Relaxed structures: KRb3Sr4Bi4

Biaxial strain was applied to KRb3Sr4Bi4 in the (001) plane. Positive strain is tensile. The atoms and the rest of the lattice relaxed, so that the only stress is the imposed one.

KRb3Sr4Bi4 (I4mm), +1.2% biaxial strain in the (001) plane, relaxed in HSE06:
{"group": "I4mm", "cell": {"a": 8.201, "c": 17.267}, "sites": [["Bi", "2a", 0, 0, 0.1468], ["Bi", "2a", 0, 0, 0.6493], ["Bi", "4b", 0, 0.5, 0.3511], ["K", "2a", 0, 0, 0.937], ["Rb", "2a", 0, 0, 0.4359], ["Rb", "4b", 0, 0.5, 0.0644], ["Sr", "8c", 0.25, 0.25, 0.75]]}

KRb3Sr4Bi4 (I4mm), +1.2% biaxial strain in the (001) plane, relaxed in PBEsol:
{"group": "I4mm", "cell": {"a": 8.09, "c": 17.058}, "sites": [["Bi", "2a", 0, 0, 0.1458], ["Bi", "2a", 0, 0, 0.6482], ["Bi", "4b", 0, 0.5, 0.3522], ["K", "2a", 0, 0, 0.9361], ["Rb", "2a", 0, 0, 0.4351], ["Rb", "4b", 0, 0.5, 0.0652], ["Sr", "8c", 0.2499, 0.2499, 0.25]]}

KRb3Sr4Bi4 (I4mm), +1.2% biaxial strain in the (001) plane, relaxed in r2SCAN:
{"group": "I4mm", "cell": {"a": 8.199, "c": 17.222}, "sites": [["Bi", "2a", 0, 0, 0.1468], ["Bi", "2a", 0, 0, 0.6494], ["Bi", "4b", 0, 0.5, 0.351], ["K", "2a", 0, 0, 0.9369], ["Rb", "2a", 0, 0, 0.4356], ["Rb", "4b", 0, 0.5, 0.0647], ["Sr", "8c", 0.25, 0.25, 0.25]]}

KRb3Sr4Bi4 (I4mm), +2.4% biaxial strain in the (001) plane, relaxed in HSE06:
{"group": "I4mm", "cell": {"a": 8.299, "c": 17.067}, "sites": [["Bi", "2a", 0, 0, 0.1485], ["Bi", "2a", 0, 0, 0.6512], ["Bi", "4b", 0, 0.5, 0.3493], ["K", "2a", 0, 0, 0.937], ["Rb", "2a", 0, 0, 0.4357], ["Rb", "4b", 0, 0.5, 0.0646], ["Sr", "8c", 0.25, 0.25, 0.75]]}

KRb3Sr4Bi4 (I4mm), +2.4% biaxial strain in the (001) plane, relaxed in PBEsol:
{"group": "I4mm", "cell": {"a": 8.186, "c": 16.857}, "sites": [["Bi", "2a", 0, 0, 0.1475], ["Bi", "2a", 0, 0, 0.6502], ["Bi", "4b", 0, 0.5, 0.3503], ["K", "2a", 0, 0, 0.936], ["Rb", "2a", 0, 0, 0.435], ["Rb", "4b", 0, 0.5, 0.0654], ["Sr", "8c", 0.2499, 0.2499, 0.25]]}

KRb3Sr4Bi4 (I4mm), +2.4% biaxial strain in the (001) plane, relaxed in r2SCAN:
{"group": "I4mm", "cell": {"a": 8.297, "c": 17.024}, "sites": [["Bi", "2a", 0, 0, 0.1484], ["Bi", "2a", 0, 0, 0.6512], ["Bi", "4b", 0, 0.5, 0.3492], ["K", "2a", 0, 0, 0.9368], ["Rb", "2a", 0, 0, 0.4354], ["Rb", "4b", 0, 0.5, 0.0649], ["Sr", "8c", 0.25, 0.25, 0.25]]}

KRb3Sr4Bi4 (I4mm), +3.6% biaxial strain in the (001) plane, relaxed in HSE06:
{"group": "I4mm", "cell": {"a": 8.396, "c": 16.86}, "sites": [["Bi", "2a", 0, 0, 0.1503], ["Bi", "2a", 0, 0, 0.6533], ["Bi", "4b", 0, 0.5, 0.3472], ["K", "2a", 0, 0, 0.9369], ["Rb", "2a", 0, 0, 0.4357], ["Rb", "4b", 0, 0.5, 0.0647], ["Sr", "8c", 0.25, 0.25, 0.25]]}

KRb3Sr4Bi4 (I4mm), +3.6% biaxial strain in the (001) plane, relaxed in PBEsol:
{"group": "I4mm", "cell": {"a": 8.281, "c": 16.649}, "sites": [["Bi", "2a", 0, 0, 0.1494], ["Bi", "2a", 0, 0, 0.6524], ["Bi", "4b", 0, 0.5, 0.3482], ["K", "2a", 0, 0, 0.9358], ["Rb", "2a", 0, 0, 0.4349], ["Rb", "4b", 0, 0.5, 0.0655], ["Sr", "8c", 0.2499, 0.2499, 0.25]]}

KRb3Sr4Bi4 (I4mm), +3.6% biaxial strain in the (001) plane, relaxed in r2SCAN:
{"group": "I4mm", "cell": {"a": 8.394, "c": 16.82}, "sites": [["Bi", "2a", 0, 0, 0.1533], ["Bi", "2a", 0, 0, 0.6502], ["Bi", "4b", 0, 0.5, 0.3472], ["K", "2a", 0, 0, 0.4367], ["Rb", "2a", 0, 0, 0.9353], ["Rb", "4b", 0, 0.5, 0.0651], ["Sr", "8c", 0.25, 0.25, 0.75]]}

KRb3Sr4Bi4 (I4mm), +3.6% biaxial strain in the (001) plane, other dimensions held, relaxed in HSE06:
{"group": "I4mm", "cell": {"a": 8.396, "c": 17.458}, "sites": [["Bi", "2a", 0, 0, 0.1505], ["Bi", "2a", 0, 0, 0.6529], ["Bi", "4b", 0, 0.5, 0.3474], ["K", "2a", 0, 0, 0.9386], ["Rb", "2a", 0, 0, 0.437], ["Rb", "4b", 0, 0.5, 0.0632], ["Sr", "8c", 0.2499, 0.2499, 0.75]]}

KRb3Sr4Bi4 (I4mm), +3.6% biaxial strain in the (001) plane, other dimensions held, relaxed in PBEsol:
{"group": "I4mm", "cell": {"a": 8.281, "c": 17.251}, "sites": [["Bi", "2a", 0, 0, 0.1497], ["Bi", "2a", 0, 0, 0.652], ["Bi", "4b", 0, 0.5, 0.3483], ["K", "2a", 0, 0, 0.9376], ["Rb", "2a", 0, 0, 0.4363], ["Rb", "4b", 0, 0.5, 0.064], ["Sr", "8c", 0.25, 0.25, 0.75]]}

KRb3Sr4Bi4 (I4mm), +3.6% biaxial strain in the (001) plane, other dimensions held, relaxed in r2SCAN:
{"group": "I4mm", "cell": {"a": 8.394, "c": 17.413}, "sites": [["Bi", "2a", 0, 0, 0.153], ["Bi", "2a", 0, 0, 0.6505], ["Bi", "4b", 0, 0.5, 0.3473], ["K", "2a", 0, 0, 0.4385], ["Rb", "2a", 0, 0, 0.9367], ["Rb", "4b", 0, 0.5, 0.0634], ["Sr", "8c", 0.2499, 0.2499, 0.25]]}
